Relaxed point defects in Cu2ZnSnTe2Se2 (C2)

Each is one defect in a periodic cell, named by the atoms that it adds and removes. Nearby atoms may have rearranged, and its site needn't be the most stable one. Unless it was free, the lattice is the bulk crystal's, which may come from another functional.

One Se vacancy (Cu12Se11Sn6Te12Zn6, charge -2), relaxed in r2SCAN+rVV10:
47
Lattice="-3.9505 8.8227 -5.2636 3.9505 8.8227 5.2636 5.2267 0 -10.509" pbc="T T T"
Se 2.033 7.283 -13.841
Cu 2.636 5.953 -11.92
Cu 2.923 11.42 -11.593
Te 0.733 10.337 -11.108
Zn 5.269 8.837 -10.41
Zn 4.999 3.412 -10.163
Te 3.131 13.362 -10.073
Te 3.195 7.378 -9.891
Cu 1.236 8.808 -9.083
Se -0.487 7.202 -8.713
Se 6.035 10.248 -8.579
Sn 4.252 5.35 -8.167
Sn 3.812 11.58 -7.933
Sn 3.898 17.514 -7.942
Sn -2.421 8.836 -7.644
Se 1.91 4.38 -7.262
Se 1.585 10.213 -7.202
Cu 0.122 5.918 -6.8
Cu 6.459 8.835 -6.716
Cu -0.117 11.821 -6.677
Te 4.561 7.312 -6.002
Te 4.684 13.26 -5.835
Zn 2.547 8.873 -5.378
Te -2.12 10.8 -5.435
Zn 2.575 3.077 -5.319
Zn 2.659 14.82 -5.345
Te 0.425 7.415 -4.76
Te 7.011 10.376 -4.721
Te 0.615 13.276 -4.707
Cu 5.112 5.942 -3.931
Cu -1.481 8.886 -3.883
Cu 5.097 11.778 -3.765
Se 3.382 4.356 -3.341
Se 3.379 10.126 -3.341
Sn 1.247 5.719 -2.661
Sn 1.373 11.59 -2.611
Se 5.765 7.273 -2.025
Se -0.86 4.382 -1.913
Se -0.64 10.075 -1.942
Cu 4.014 8.807 -1.396
Te 2.128 13.318 -0.568
Te 2.102 7.318 -0.527
Zn 0.031 14.827 -0.069
Te 4.521 10.33 0.6
Cu 3.066 6.183 1.477
Cu 2.577 11.79 1.458
Se 3.173 7.437 3.4

One Te vacancy (Cu12Se12Sn6Te11Zn6, charge -2), loosely relaxed in r2SCAN+rVV10:
47
Lattice="-3.9505 8.8227 -5.2636 3.9505 8.8227 5.2636 5.2267 0 -10.509" pbc="T T T"
Se 1.911 7.314 -13.88
Sn 0.235 9.1 -12.662
Cu 3.049 11.971 -12.103
Cu 2.641 5.928 -12.035
Zn 5.185 2.991 -10.482
Zn 5.107 14.802 -10.481
Te 2.918 7.911 -10.407
Te 3.032 13.204 -9.955
Se 6 4.292 -8.589
Se -0.578 7.23 -8.587
Cu 1.316 8.585 -8.641
Se 6.11 10.234 -8.539
Sn 3.695 5.786 -8.243
Sn 3.98 11.597 -7.878
Se 1.709 4.18 -7.168
Se 1.843 10.253 -7.128
Cu 0.049 5.845 -6.704
Cu 6.609 8.778 -6.675
Cu 0.028 11.772 -6.694
Te 4.638 7.331 -5.933
Te -1.862 10.323 -5.823
Te 4.757 13.275 -5.787
Zn 2.668 14.859 -5.416
Zn 2.673 8.87 -5.222
Zn 2.316 3.367 -5.065
Te 0.607 13.333 -4.772
Te 0.519 7.39 -4.717
Te 7.17 10.221 -4.643
Cu 5.218 6.021 -3.817
Cu -1.463 8.768 -3.829
Cu 5.227 11.652 -3.849
Se 3.444 4.42 -3.259
Se 3.408 10.188 -3.297
Sn 1.326 11.633 -2.692
Sn 1.283 5.781 -2.585
Sn 1.265 17.44 -2.594
Se 5.947 7.412 -2.013
Se -0.743 10.18 -2.007
Se -0.786 4.365 -1.934
Cu 4.048 8.765 -1.471
Te 2.089 7.408 -0.507
Te 2 13.298 -0.549
Zn 0.035 8.989 0.038
Te 4.557 10.302 0.536
Cu 2.573 5.783 1.436
Cu 2.646 11.797 1.431
Se 3.105 7.205 3.284

One Cu vacancy (Cu11Se12Sn6Te12Zn6, charge -1), loosely relaxed in r2SCAN+rVV10:
47
Lattice="-3.9505 8.8227 -5.2636 3.9505 8.8227 5.2636 5.2267 0 -10.509" pbc="T T T"
Se 2.079 7.352 -13.852
Cu 2.642 5.917 -12.023
Cu 2.75 11.723 -11.972
Te 0.751 10.343 -11.087
Zn 5.22 14.84 -10.465
Te 3.152 7.418 -9.988
Te 3.144 13.274 -9.98
Cu 1.224 8.839 -9.072
Se -0.564 7.3 -8.564
Se 6.005 10.235 -8.561
Se 6.016 4.334 -8.545
Sn 3.935 5.754 -7.902
Sn 3.911 11.626 -7.883
Sn 3.939 17.477 -7.903
Se 1.834 4.38 -7.207
Se 1.817 10.242 -7.207
Cu 0.101 5.965 -6.651
Cu 6.618 8.835 -6.694
Cu -0.038 11.731 -6.685
Te 4.671 7.413 -5.8
Te 4.706 13.296 -5.81
Te -1.842 10.225 -5.714
Zn 2.623 3.049 -5.264
Zn 2.612 14.823 -5.253
Zn 2.54 8.892 -5.243
Te 7.108 10.361 -4.7
Te 0.538 13.285 -4.717
Te 0.413 7.485 -4.637
Cu 5.167 5.88 -3.81
Cu 5.177 11.785 -3.798
Se 3.388 4.331 -3.291
Se 3.382 10.247 -3.313
Sn 1.303 5.766 -2.679
Sn 1.298 11.641 -2.591
Sn 1.322 17.552 -2.599
Se 5.776 7.29 -1.953
Se -0.742 10.195 -2.045
Se -0.759 4.352 -1.938
Cu 3.988 8.837 -1.46
Te 2.078 7.392 -0.55
Te 2.099 13.32 -0.544
Zn 0.006 8.985 -0.055
Zn 0.078 3.016 -0.025
Te 4.475 10.356 0.542
Cu 2.562 5.882 1.454
Cu 2.556 11.794 1.457
Se 3.181 7.298 3.302

One Zn vacancy (Cu12Se12Sn6Te12Zn5, charge -2), loosely relaxed in r2SCAN+rVV10:
47
Lattice="-3.9505 8.8227 -5.2636 3.9505 8.8227 5.2636 5.2267 0 -10.509" pbc="T T T"
Se 2.032 7.316 -13.815
Cu 2.72 5.883 -12.005
Cu 2.649 11.827 -11.99
Te 0.749 10.332 -11.073
Te 3.136 13.288 -9.958
Te 3.151 7.387 -9.946
Cu 1.228 8.829 -9.054
Se 6.001 4.299 -8.624
Se -0.558 7.279 -8.566
Se 6.021 10.24 -8.561
Sn 4.025 5.695 -7.886
Sn 3.922 11.626 -7.87
Sn -2.59 8.742 -7.814
Se 1.868 4.357 -7.209
Se 1.802 10.252 -7.194
Cu 0.081 5.9 -6.691
Cu -0.033 11.734 -6.684
Cu 6.66 8.902 -6.641
Te 4.721 7.444 -5.81
Te -2.032 10.459 -5.781
Te 4.709 13.3 -5.799
Zn 2.614 3.038 -5.254
Zn 2.614 8.933 -5.252
Zn 2.612 14.813 -5.257
Te 0.508 7.442 -4.695
Te 7.262 10.454 -4.725
Te 0.518 13.297 -4.714
Cu -1.432 8.903 -3.869
Cu 5.144 5.897 -3.817
Cu 5.271 11.745 -3.827
Se 3.358 4.355 -3.298
Se 3.431 10.258 -3.318
Sn 7.816 8.743 -2.702
Sn 1.202 5.699 -2.631
Sn 1.306 11.627 -2.641
Se -0.793 10.241 -1.95
Se -0.778 4.296 -1.887
Se 5.785 7.283 -1.947
Cu 3.997 8.83 -1.462
Te 2.076 7.388 -0.566
Te 2.09 13.287 -0.554
Zn 0 8.919 -0.002
Zn 0 14.83 0
Te 4.478 10.33 0.559
Cu 2.505 5.881 1.492
Cu 2.58 11.824 1.476
Se 3.194 7.313 3.304

One Sn vacancy (Cu12Se12Sn5Te12Zn6, charge -4), relaxed in r2SCAN+rVV10:
47
Lattice="-3.9505 8.8227 -5.2636 3.9505 8.8227 5.2636 5.2267 0 -10.509" pbc="T T T"
Se 2.043 7.277 -13.799
Cu 2.648 11.809 -12.067
Cu 2.749 5.981 -11.859
Te 0.738 10.371 -11.051
Zn 5.077 8.826 -10.46
Zn 5.157 14.822 -10.512
Zn 5.256 3.187 -10.318
Te 3.07 13.29 -9.978
Te 3.254 7.231 -9.718
Cu 1.355 8.796 -9.123
Se -0.509 7.313 -8.568
Se 6.018 10.219 -8.569
Se 5.884 4.49 -8.473
Sn 3.919 11.631 -7.886
Sn 3.921 17.553 -7.883
Se 1.955 4.489 -7.296
Se 1.822 10.22 -7.2
Cu 0.099 5.835 -6.737
Cu 0.048 11.784 -6.701
Cu 6.477 8.797 -6.644
Te 4.584 7.23 -6.052
Te -1.904 10.365 -5.798
Te 4.768 13.289 -5.792
Zn 2.586 3.187 -5.45
Zn 2.762 8.826 -5.309
Zn 2.679 14.82 -5.262
Te 0.527 7.408 -4.719
Te 7.105 10.37 -4.718
Te 0.57 13.325 -4.714
Cu 5.089 5.982 -3.91
Cu -1.389 8.838 -3.796
Cu 5.199 11.809 -3.706
Se 3.382 4.346 -3.323
Se 3.397 10.219 -3.348
Sn 1.306 5.747 -2.632
Sn 1.308 11.609 -2.631
Sn 1.307 17.489 -2.628
Se 5.797 7.279 -1.973
Se -0.769 4.345 -1.935
Se -0.781 10.219 -1.915
Cu 4.002 8.839 -1.464
Te 2.084 7.408 -0.546
Te 2.04 13.322 -0.545
Te 4.518 10.364 0.538
Cu 2.566 11.782 1.443
Cu 2.508 5.842 1.477
Se 3.12 7.316 3.306

One Sn vacancy (Cu12Se12Sn5Te12Zn6, charge -3, atomic moments summing to 0.8 μB), relaxed in r2SCAN+rVV10:
47
Lattice="-3.9505 8.8227 -5.2636 3.9505 8.8227 5.2636 5.2267 0 -10.509" pbc="T T T"
Se 2.05 7.283 -13.79
Cu 2.654 11.799 -12.079
Cu 2.735 5.972 -11.849
Te 0.747 10.371 -11.047
Zn 5.18 14.838 -10.509
Zn 5.073 8.84 -10.448
Zn 5.24 3.18 -10.329
Te 3.091 13.293 -9.988
Te 3.267 7.215 -9.71
Cu 1.371 8.787 -9.13
Se -0.506 7.322 -8.572
Se 6.017 10.222 -8.559
Se 5.903 4.476 -8.481
Sn 3.919 11.644 -7.886
Sn 3.92 17.552 -7.884
Se 1.936 4.476 -7.288
Se 1.823 10.222 -7.21
Cu 0.088 5.844 -6.747
Cu 0.047 11.781 -6.707
Cu 6.465 8.787 -6.639
Te 4.572 7.214 -6.062
Te -1.905 10.373 -5.789
Te 4.747 13.292 -5.783
Zn 2.6 3.181 -5.439
Zn 2.767 8.84 -5.321
Zn 2.658 14.838 -5.263
Te 0.542 7.407 -4.728
Te 7.093 10.369 -4.722
Te 0.558 13.316 -4.714
Cu 5.103 5.973 -3.922
Cu -1.38 8.829 -3.806
Cu 5.188 11.8 -3.692
Se 3.384 4.355 -3.323
Se 3.393 10.209 -3.342
Sn 1.306 5.755 -2.63
Sn 1.307 11.612 -2.63
Sn 1.307 17.507 -2.63
Se 5.789 7.284 -1.981
Se -0.771 4.354 -1.936
Se -0.779 10.208 -1.919
Cu 3.992 8.83 -1.454
Te 2.071 7.407 -0.532
Te 2.054 13.316 -0.545
Te 4.519 10.374 0.529
Cu 2.566 11.78 1.447
Cu 2.524 5.845 1.488
Se 3.118 7.324 3.311

One interstitial Se atom (Cu12Se13Sn6Te12Zn6, charge -3, atomic moments summing to 0.7 μB), loosely relaxed in r2SCAN+rVV10:
49
Lattice="-3.9505 8.8227 -5.2636 3.9505 8.8227 5.2636 5.2267 0 -10.509" pbc="T T T"
Se 2.075 7.353 -13.828
Cu 2.735 5.99 -11.985
Cu 2.612 11.89 -11.904
Te 0.725 10.477 -10.889
Zn 5.174 8.876 -10.565
Zn 5.142 14.897 -10.408
Te 3.173 7.381 -9.902
Te 3.12 13.349 -9.874
Se 3.723 2.799 -9.08
Cu 1.272 8.851 -9.028
Se 6.043 10.223 -8.713
Se 6.537 4.478 -8.575
Se -0.52 7.334 -8.515
Sn 3.919 5.29 -8
Sn -2.582 8.783 -7.865
Sn 3.987 11.636 -7.847
Cu 6.43 8.448 -7.217
Se 1.905 10.206 -7.152
Se 1.46 4.413 -6.993
Cu 0.145 11.77 -6.698
Cu -0.158 6.057 -6.535
Te 4.589 7.18 -5.891
Te -1.815 10.433 -5.765
Te 4.822 13.344 -5.798
Zn 2.552 3.134 -5.267
Zn 2.69 8.904 -5.218
Zn 2.773 14.867 -5.245
Te 6.106 9.615 -4.982
Te 0.778 13.288 -4.754
Te 0.531 7.526 -4.603
Cu -1.417 8.929 -3.752
Cu 5.149 5.933 -3.697
Cu 5.183 11.884 -3.728
Se 3.422 4.321 -3.284
Se 3.356 10.317 -3.287
Sn 7.817 8.876 -2.693
Sn 1.387 5.793 -2.625
Sn 1.227 11.638 -2.537
Se -0.723 4.421 -1.979
Se -0.898 10.26 -1.858
Se 5.791 7.283 -1.835
Cu 4.024 8.876 -1.491
Te 2.115 7.471 -0.549
Te 1.932 13.365 -0.461
Zn 0.299 3.384 -0.023
Te 4.485 10.368 0.554
Cu 2.96 6.033 1.372
Cu 2.601 11.818 1.448
Se 3.279 7.319 3.316

One interstitial Te atom (Cu12Se12Sn6Te13Zn6, charge -2), loosely relaxed in r2SCAN+rVV10:
49
Lattice="-3.9505 8.8227 -5.2636 3.9505 8.8227 5.2636 5.2267 0 -10.509" pbc="T T T"
Se 1.994 7.307 -13.961
Cu 2.711 5.897 -12.175
Cu 2.692 11.736 -12.039
Te 0.725 10.315 -11.042
Zn 5.248 3.128 -10.451
Te 3.434 7.665 -10.478
Zn 4.962 14.831 -10.534
Te 3.042 13.201 -9.92
Cu 1.47 8.772 -9.142
Se 6.198 4.394 -8.641
Se -0.753 7.492 -8.499
Se 6.004 10.387 -8.508
Te 2.192 6.272 -8.365
Sn 3.915 17.524 -7.897
Sn 3.939 11.798 -7.654
Se 1.843 10.223 -7.274
Se 1.134 3.839 -6.946
Sn 4.208 4.891 -6.908
Cu -0.132 5.866 -6.78
Cu 0.043 11.719 -6.762
Cu 6.581 8.944 -6.717
Te 4.713 7.531 -5.772
Te -1.93 10.373 -5.843
Te 4.886 13.488 -5.501
Zn 2.516 8.841 -5.361
Zn 2.623 3.056 -5.195
Zn 2.681 14.932 -5.184
Te 0.449 7.343 -4.756
Te 0.636 13.313 -4.841
Te 7.119 10.407 -4.704
Cu -1.395 8.855 -3.864
Cu 5.161 5.949 -3.814
Cu 5.1 11.581 -3.78
Se 3.257 10.122 -3.403
Se 3.359 4.403 -3.265
Sn 1.336 11.706 -2.704
Sn 1.271 5.806 -2.606
Se -0.757 4.326 -1.987
Se -0.689 10.27 -2.038
Se 5.821 7.299 -1.929
Cu 4.067 8.864 -1.519
Te 2.174 7.474 -0.57
Te 1.821 13.378 -0.551
Zn 0.248 9.185 -0.01
Te 4.41 10.382 0.525
Cu 2.72 5.928 1.362
Cu 2.526 11.874 1.372
Sn 4.996 8.755 2.642
Se 2.987 7.288 3.295

One interstitial Te atom (Cu12Se12Sn6Te13Zn6, charge -1, atomic moments summing to 0.8 μB), loosely relaxed in r2SCAN+rVV10:
49
Lattice="-3.9505 8.8227 -5.2636 3.9505 8.8227 5.2636 5.2267 0 -10.509" pbc="T T T"
Se 1.992 7.33 -13.94
Cu 2.693 5.918 -12.131
Cu 2.726 11.742 -12.005
Te 0.735 10.347 -11.044
Zn 5.023 14.873 -10.545
Zn 5.259 3.17 -10.432
Te 3.319 7.707 -10.426
Te 3.095 13.239 -9.93
Cu 1.316 8.723 -9.113
Se 6.229 4.399 -8.603
Se -0.761 7.431 -8.543
Se 6.01 10.36 -8.513
Te 2.201 6.132 -8.377
Sn 3.909 17.551 -7.9
Sn 3.919 11.738 -7.726
Se 1.828 10.2 -7.277
Se 1.126 3.842 -7.012
Sn 4.292 4.926 -6.861
Cu -0.151 5.859 -6.787
Cu 0.061 11.724 -6.759
Cu 6.642 8.971 -6.696
Te 4.751 7.557 -5.792
Te -1.912 10.403 -5.817
Te 4.829 13.399 -5.614
Zn 2.527 8.825 -5.363
Zn 2.671 14.897 -5.262
Zn 2.612 3.112 -5.226
Te 0.443 7.351 -4.772
Te 0.634 13.314 -4.832
Te 7.136 10.447 -4.691
Cu -1.398 8.858 -3.858
Cu 5.175 5.953 -3.839
Cu 5.037 11.545 -3.841
Se 3.234 10.085 -3.38
Se 3.379 4.409 -3.267
Sn 1.344 11.71 -2.703
Sn 1.283 5.804 -2.626
Se -0.763 4.37 -1.958
Se -0.678 10.271 -2.039
Se 5.804 7.323 -1.947
Cu 4.024 8.852 -1.459
Te 2.115 7.449 -0.551
Te 1.842 13.347 -0.518
Zn 0.196 9.172 -0.014
Te 4.435 10.391 0.547
Cu 2.733 5.937 1.38
Cu 2.54 11.855 1.428
Sn 5.059 8.791 2.661
Se 3.042 7.321 3.283

One interstitial Zn atom (Cu12Se12Sn6Te12Zn7, charge +1, atomic moments summing to 0.7 μB), loosely relaxed in r2SCAN+rVV10:
49
Lattice="-3.9505 8.8227 -5.2636 3.9505 8.8227 5.2636 5.2267 0 -10.509" pbc="T T T"
Se 1.982 7.26 -13.879
Cu 2.749 5.975 -12.009
Cu 2.581 11.74 -11.949
Te 0.668 10.327 -11.023
Zn 5.251 8.853 -10.418
Te 3.136 13.264 -9.995
Te 3.161 7.353 -9.918
Cu 1.296 8.837 -9.053
Se 6.097 4.348 -8.553
Se -0.539 7.327 -8.593
Se 6.02 10.265 -8.555
Sn 3.991 5.719 -7.868
Sn 3.902 11.611 -7.906
Sn 3.918 17.588 -7.948
Se 1.834 10.234 -7.191
Se 1.91 4.325 -7.139
Cu 0.076 5.856 -6.721
Cu 6.626 8.886 -6.687
Cu 0.125 11.822 -6.641
Te 4.728 13.376 -5.875
Te 4.732 7.414 -5.818
Te -1.825 10.394 -5.764
Zn 2.663 15.034 -5.453
Zn 2.654 8.926 -5.264
Zn 2.587 3.018 -5.141
Te 0.538 7.409 -4.733
Te 7.084 10.46 -4.736
Te 0.691 13.366 -4.672
Cu 5.178 5.871 -3.848
Cu -1.431 8.762 -3.845
Cu 5.117 11.874 -3.802
Se 3.413 4.36 -3.26
Se 3.389 10.261 -3.322
Zn 3.131 13.315 -3.34
Sn 1.326 5.77 -2.637
Sn 0.967 11.302 -2.575
Sn 1.305 17.558 -2.581
Se 5.756 7.38 -2.073
Se -0.753 4.381 -1.972
Se -1.14 9.919 -1.784
Cu 3.997 8.89 -1.471
Te 2.116 7.412 -0.554
Te 2.044 13.223 -0.613
Zn -0.019 14.794 -0.052
Zn 0.038 3.105 -0.01
Te 4.448 10.343 0.569
Cu 2.644 5.922 1.462
Cu 2.569 11.807 1.454
Se 3.172 7.336 3.323

One interstitial Sn atom (Cu12Se12Sn7Te12Zn6, charge +1, atomic moments summing to 0.7 μB), relaxed in r2SCAN+rVV10:
49
Lattice="-3.9505 8.8227 -5.2636 3.9505 8.8227 5.2636 5.2267 0 -10.509" pbc="T T T"
Se 2.008 7.263 -13.906
Cu 2.78 5.977 -12.057
Cu 2.496 11.774 -11.964
Te 0.621 10.322 -11.027
Zn 5.15 14.799 -10.551
Zn 5.213 8.836 -10.436
Te 3.083 13.273 -10.014
Te 3.133 7.329 -9.934
Cu 1.258 8.817 -9.079
Se 6.077 4.363 -8.578
Se -0.579 7.326 -8.581
Se 6.007 10.219 -8.583
Sn 3.901 11.589 -7.983
Sn 3.997 5.73 -7.877
Sn 3.944 17.548 -7.937
Se 1.939 4.313 -7.174
Se 1.834 10.233 -7.235
Cu 6.628 8.834 -6.756
Cu 0.114 11.823 -6.748
Cu 0.057 5.858 -6.613
Te 4.777 13.334 -5.992
Te 4.73 7.424 -5.825
Te -1.773 10.378 -5.811
Zn 2.589 14.953 -5.444
Zn 2.658 8.94 -5.308
Zn 2.536 3 -5.167
Te 7.265 10.346 -4.821
Te 0.478 13.356 -4.765
Te 0.547 7.448 -4.71
Cu 5.154 5.887 -3.858
Cu 5.427 11.766 -3.909
Cu -1.42 8.807 -3.834
Se 3.53 10.196 -3.398
Se 3.391 4.369 -3.332
Sn 3.205 13.091 -3.313
Sn 1.325 5.765 -2.654
Sn 0.852 11.186 -2.645
Sn 1.286 17.555 -2.597
Se 5.773 7.355 -2.075
Se -0.74 4.367 -1.978
Se -1.252 9.929 -1.738
Cu 4.031 8.884 -1.491
Te 2.103 7.453 -0.605
Te 1.911 13.166 -0.535
Zn 0.125 3.108 -0.047
Te 4.412 10.33 0.562
Cu 2.547 5.975 1.415
Cu 2.548 11.777 1.488
Se 3.174 7.303 3.288

Te in place of one Zn atom (Cu12Se12Sn6Te13Zn5, charge +1, atomic moments summing to 0.7 μB), loosely relaxed in r2SCAN+rVV10:
48
Lattice="-3.9505 8.8227 -5.2636 3.9505 8.8227 5.2636 5.2267 0 -10.509" pbc="T T T"
Se 2.018 7.319 -13.819
Cu 2.618 5.859 -12.016
Cu 2.806 11.546 -11.699
Te 0.737 10.282 -11.009
Te 3.184 7.301 -9.964
Te 3.18 13.278 -9.889
Cu 1.269 8.725 -9.059
Se -0.557 7.27 -8.543
Se 5.927 10.144 -8.532
Se 6.202 4.458 -7.996
Sn 3.89 17.535 -7.886
Sn 3.928 11.65 -7.823
Sn 3.983 5.81 -7.722
Se 1.823 10.228 -7.267
Se 1.883 4.352 -7.194
Cu 0.012 11.707 -6.75
Cu 0.075 5.846 -6.726
Cu 6.664 8.822 -6.653
Te -1.919 10.411 -5.759
Te 4.714 7.513 -5.662
Te 4.703 13.275 -5.723
Zn 2.617 3.034 -5.256
Zn 2.623 9.046 -5.259
Zn 2.616 14.827 -5.248
Te 0.522 7.526 -4.853
Te 0.532 13.273 -4.783
Te 7.148 10.386 -4.731
Cu 5.158 5.841 -3.782
Cu -1.433 8.825 -3.849
Cu 5.224 11.707 -3.761
Se 3.343 4.356 -3.315
Se 3.413 10.23 -3.247
Sn 1.251 5.827 -2.776
Sn 1.304 11.641 -2.688
Sn 1.33 17.545 -2.618
Se -0.968 4.46 -2.544
Se 5.789 7.256 -1.956
Se -0.698 10.144 -1.969
Cu 3.977 8.734 -1.456
Te 2.052 13.276 -0.629
Te 2.062 7.325 -0.54
Te 0.043 3.996 -0.04
Zn 0.001 8.872 0.003
Zn 0.005 14.828 0
Te 4.499 10.285 0.5
Cu 2.418 11.535 1.175
Cu 2.625 5.869 1.503
Se 3.213 7.32 3.313

Cu in place of one Se atom (Cu13Se11Sn6Te12Zn6, charge -1), loosely relaxed in r2SCAN+rVV10:
48
Lattice="-3.9505 8.8227 -5.2636 3.9505 8.8227 5.2636 5.2267 0 -10.509" pbc="T T T"
Se 2.036 7.249 -13.816
Cu 2.679 11.782 -12.103
Cu 2.651 5.898 -11.922
Te 0.753 10.392 -11.15
Zn 5.215 8.872 -10.436
Zn 5.123 3.339 -10.098
Te 3.093 13.311 -10.093
Te 3.165 7.38 -9.915
Cu 1.27 8.885 -9.117
Se -0.51 7.301 -8.663
Se 6.004 10.245 -8.553
Sn 4.22 5.366 -8.109
Sn 3.869 11.635 -7.968
Sn 3.894 17.499 -7.935
Sn -2.53 8.762 -7.787
Se 1.836 4.392 -7.228
Se 1.747 10.268 -7.232
Cu 0.07 5.939 -6.759
Cu 6.526 8.845 -6.671
Cu -0.054 11.776 -6.676
Te 4.621 7.313 -5.955
Te 4.691 13.219 -5.831
Te -2.014 10.54 -5.577
Zn 2.592 8.872 -5.377
Zn 2.555 3.048 -5.319
Zn 2.709 14.869 -5.324
Te 0.465 7.433 -4.737
Te 7.085 10.4 -4.692
Te 0.632 13.276 -4.701
Cu 5.102 5.892 -3.895
Cu -1.426 8.829 -3.767
Cu 5.125 11.756 -3.732
Se 3.398 10.129 -3.352
Se 3.361 4.321 -3.317
Sn 1.247 5.71 -2.659
Sn 1.359 11.55 -2.593
Se 5.765 7.243 -2.012
Se -0.756 10.177 -1.901
Se -0.804 4.326 -1.849
Cu 4.009 8.787 -1.448
Te 2.119 13.292 -0.559
Te 2.073 7.355 -0.546
Zn 0.018 14.788 -0.022
Te 4.474 10.308 0.553
Cu 2.002 3.837 1.463
Cu 2.913 6.103 1.469
Cu 2.579 11.79 1.486
Se 3.175 7.373 3.383

Cu in place of one Se atom (Cu13Se11Sn6Te12Zn6, charge -3), relaxed in r2SCAN+rVV10:
48
Lattice="-3.9505 8.8227 -5.2636 3.9505 8.8227 5.2636 5.2267 0 -10.509" pbc="T T T"
Se 2.02 7.22 -13.878
Cu 2.963 11.423 -12.073
Cu 2.664 5.958 -11.921
Te 0.817 10.358 -11.184
Zn 4.816 3.184 -10.519
Te 3.127 13.321 -10.437
Te 3.201 7.434 -9.911
Cu 1.238 8.895 -9.087
Se -0.543 7.31 -8.718
Cu 6.266 4.187 -8.603
Se 6.067 10.288 -8.541
Sn 4.185 5.536 -8.064
Sn 3.622 11.483 -8.094
Sn 3.899 17.473 -7.96
Sn -2.31 9.006 -7.566
Se 1.91 4.423 -7.244
Se 1.332 10.087 -7.016
Cu 0.081 5.966 -6.838
Cu 6.562 8.79 -6.75
Cu -0.222 11.852 -6.568
Te 4.746 13.165 -5.954
Te 4.585 7.386 -5.931
Zn 2.594 3.036 -5.333
Zn 2.619 8.981 -5.295
Zn 2.846 14.814 -5.35
Te 0.453 7.56 -4.878
Te -2.044 11.115 -4.833
Te 6.912 10.32 -4.711
Te 0.811 13.305 -4.689
Cu 5.167 5.787 -3.998
Cu -1.49 8.815 -3.789
Cu 5.069 11.844 -3.755
Se 3.384 4.286 -3.32
Se 3.456 10.116 -3.245
Sn 1.234 5.766 -2.77
Sn 1.414 11.564 -2.598
Se 5.823 7.131 -2.081
Se -0.88 4.362 -2.036
Se -0.455 9.929 -1.84
Cu 4.084 8.65 -1.391
Te 2.157 13.322 -0.594
Te 2.164 7.174 -0.482
Zn 0.007 14.832 -0.174
Zn 0.213 8.772 0.223
Te 4.589 10.247 0.543
Cu 2.656 11.729 1.354
Cu 3.019 5.977 1.559
Se 3.301 7.495 3.295

Cu in place of one Te atom (Cu13Se12Sn6Te11Zn6, charge -1), loosely relaxed in r2SCAN+rVV10:
48
Lattice="-3.9505 8.8227 -5.2636 3.9505 8.8227 5.2636 5.2267 0 -10.509" pbc="T T T"
Se 2.05 7.23 -13.894
Sn 0.228 8.912 -12.82
Cu 2.634 5.901 -11.999
Cu 2.672 11.864 -11.979
Cu 1.016 10.382 -10.843
Zn 5.145 3.031 -10.512
Zn 5.197 8.998 -10.496
Zn 5.147 14.82 -10.512
Te 3.067 7.493 -10.028
Te 3.061 13.278 -9.939
Cu 1.21 8.839 -8.925
Se -0.577 7.308 -8.583
Se 5.905 4.366 -8.546
Se 6.045 10.269 -8.545
Sn 3.818 5.814 -7.864
Sn 3.951 11.654 -7.864
Se 1.851 10.276 -7.158
Se 1.872 4.293 -7.097
Cu 0.087 5.893 -6.705
Cu 6.642 8.869 -6.662
Cu 0.034 11.786 -6.678
Te 4.723 7.418 -5.795
Te -1.897 10.358 -5.792
Te 4.674 13.321 -5.767
Zn 2.565 14.877 -5.333
Zn 3.014 2.866 -5.22
Zn 2.672 8.955 -5.211
Te 0.577 7.444 -4.714
Te 0.501 13.313 -4.699
Te 7.096 10.317 -4.602
Cu -1.419 8.79 -3.829
Cu 5.199 11.826 -3.761
Cu 5.154 5.964 -3.71
Se 3.4 4.378 -3.262
Se 3.396 10.278 -3.263
Sn 1.33 5.775 -2.607
Sn 1.267 11.647 -2.596
Sn 1.28 17.542 -2.634
Se -0.91 10.218 -1.961
Se -0.772 4.384 -1.936
Se 5.851 7.429 -1.946
Cu 3.996 8.877 -1.401
Te 2.046 7.469 -0.505
Te 2.055 13.35 -0.536
Te 4.598 10.43 0.539
Cu 2.493 5.866 1.448
Cu 2.615 11.829 1.43
Se 3.146 7.303 3.279

Cu in place of one Te atom (Cu13Se12Sn6Te11Zn6, charge -3), loosely relaxed in r2SCAN+rVV10:
48
Lattice="-3.9505 8.8227 -5.2636 3.9505 8.8227 5.2636 5.2267 0 -10.509" pbc="T T T"
Se 1.943 7.272 -13.936
Sn 0.213 9.083 -12.967
Cu 2.793 11.947 -12.089
Cu 2.62 6.064 -11.946
Cu 1.498 10.067 -10.991
Zn 5.175 3.061 -10.503
Zn 5.197 9.022 -10.497
Zn 5.091 14.765 -10.504
Te 2.866 7.946 -10.189
Te 3.017 13.2 -9.926
Cu 0.907 9.124 -8.869
Se 5.862 4.384 -8.566
Se 6.117 10.29 -8.578
Se -0.595 7.307 -8.482
Sn 3.442 5.687 -8.032
Sn 3.972 11.61 -7.812
Se 1.871 10.276 -6.994
Se 1.719 4.005 -6.875
Cu 0.101 5.773 -6.714
Cu 6.524 8.816 -6.717
Cu 0.022 11.823 -6.683
Te 4.629 7.309 -5.891
Te -1.915 10.348 -5.852
Te 4.722 13.36 -5.745
Zn 2.649 14.958 -5.302
Zn 2.678 8.837 -5.149
Te 0.507 7.394 -4.718
Te 7.045 10.36 -4.744
Te 0.537 13.415 -4.743
Zn 3.55 2.202 -4.603
Cu -1.46 8.798 -3.856
Cu 5.235 6.042 -3.724
Cu 5.169 11.843 -3.717
Se 3.474 4.422 -3.295
Se 3.379 10.242 -3.267
Sn 1.28 11.67 -2.695
Sn 1.36 5.758 -2.612
Se -0.844 10.253 -2.012
Se -0.799 4.477 -1.903
Se 5.944 7.506 -1.949
Cu 4.073 8.923 -1.343
Te 1.985 13.309 -0.558
Te 2.066 7.497 -0.518
Te 4.753 10.577 0.5
Cu 2.46 5.866 1.442
Cu 2.698 11.873 1.446
Sn 5.085 8.693 2.574
Se 3.041 7.222 3.335
